Relaxed structures: Pnma Ca2SiO4(110) on P3221 SiO2(01-11)

1 cell of Ca2SiO4(110) on 2 of SiO2(01-11), with [001] along [2-1-10]; the film is strained by +4.8% and −3.9% in the plane and +0.1% along its normal. The learned potential PET-MAD placed the film on the substrate, for up to three pairs of terminations. DFT then relaxed up to 6 Å on each side of the interface, with the rest of the substrate held and the rest of the film rigid, and the same atoms of each slab alone.

The strained slab of Pnma Ca2SiO4(110) alone (28 Ca, 56 O and 14 Si atoms), relaxed in r2SCAN+rVV10:
98
Lattice="4.874 0 0 0 13.6808 0 0 0 35.84" pbc="T T F"
Ca 2.511 5.291 6.55
O 3.924 6.736 7.305
O 3.965 4.21 7.71
O 1.339 5.608 8.303
Si 4.59 5.616 8.325
O 1.182 9.543 8.686
Ca 2.541 7.672 9.028
Ca 2.586 11.262 9.511
Ca 2.659 3.875 9.735
O 3.964 5.838 9.809
O 3.731 9.363 10.123
Si 0.48 9.385 10.15
O 3.352 1.964 10.496
O 3.43 12.893 10.611
O 1.09 7.996 10.814
O 1.076 10.636 11.042
Si 2.862 0.601 11.28
O 1.263 0.543 11.39
O 1.479 4.332 11.526
Ca 0.065 6.205 11.985
Ca 0.139 2.352 12.059
Ca 2.536 9.195 12.191
Ca 0.123 12.485 12.33
O 3.572 0.688 12.782
O 3.795 4.324 12.946
Si 2.18 4.32 13.02
O 4.023 7.876 13.426
O 3.995 10.524 13.351
O 1.578 3.007 13.81
O 1.558 5.65 13.754
Si 4.623 9.231 14.161
O 1.367 9.251 14.159
O 1.088 12.933 14.394
Ca 2.574 1.165 14.856
Ca 0.092 4.274 15.029
Ca 2.529 11.113 15.03
Ca 2.485 7.377 15.203
O 3.968 9.291 15.666
Si 0.434 12.995 15.9
O 3.691 12.977 15.902
O 3.478 5.535 16.249
O 3.501 2.891 16.302
O 1.067 0.637 16.646
O 1.04 11.676 16.703
O 1.254 4.234 17.049
Si 2.872 4.216 17.051
O 1.532 7.918 17.287
Ca 0.049 9.833 17.749
Ca 0.092 6.097 17.922
Ca 2.529 12.938 17.922
Ca 0.135 2.363 18.093
O 3.527 4.276 18.556
Si 2.187 7.979 18.792
O 3.804 7.959 18.793
O 4.016 0.524 19.142
O 3.994 11.559 19.197
O 1.558 9.304 19.537
O 1.578 6.661 19.594
O 1.367 12.905 19.942
Si 4.623 12.885 19.944
O 1.088 2.906 20.178
Ca 2.574 4.819 20.64
Ca 2.529 1.086 20.814
Ca 0.092 7.928 20.813
Ca 2.485 11.031 20.986
O 3.968 12.945 21.449
O 3.691 2.95 21.685
Si 0.434 2.968 21.683
O 3.478 9.189 22.033
O 3.501 6.545 22.086
O 1.067 4.291 22.43
O 1.04 1.649 22.486
Si 2.881 7.873 22.822
O 1.267 7.857 22.89
O 1.483 11.508 23.055
Ca 0.058 13.382 23.519
Ca 2.518 2.955 23.667
Ca 0.05 9.838 23.782
Ca 0.12 5.981 23.866
O 3.582 7.86 24.314
O 3.792 11.644 24.441
Si 2.194 11.592 24.557
O 3.989 1.534 24.818
O 3.975 4.179 25.018
O 1.637 12.985 25.224
O 1.712 10.226 25.341
O 1.33 2.816 25.729
Si 4.581 2.796 25.697
O 1.096 6.359 26.027
Ca 2.411 8.323 26.117
Ca 2.481 0.916 26.374
Ca 2.522 4.516 26.816
O 3.879 2.657 27.159
Si 0.467 6.581 27.51
O 3.719 6.592 27.525
O 1.09 7.986 28.125
O 1.125 5.456 28.525
Ca 2.543 6.897 29.3
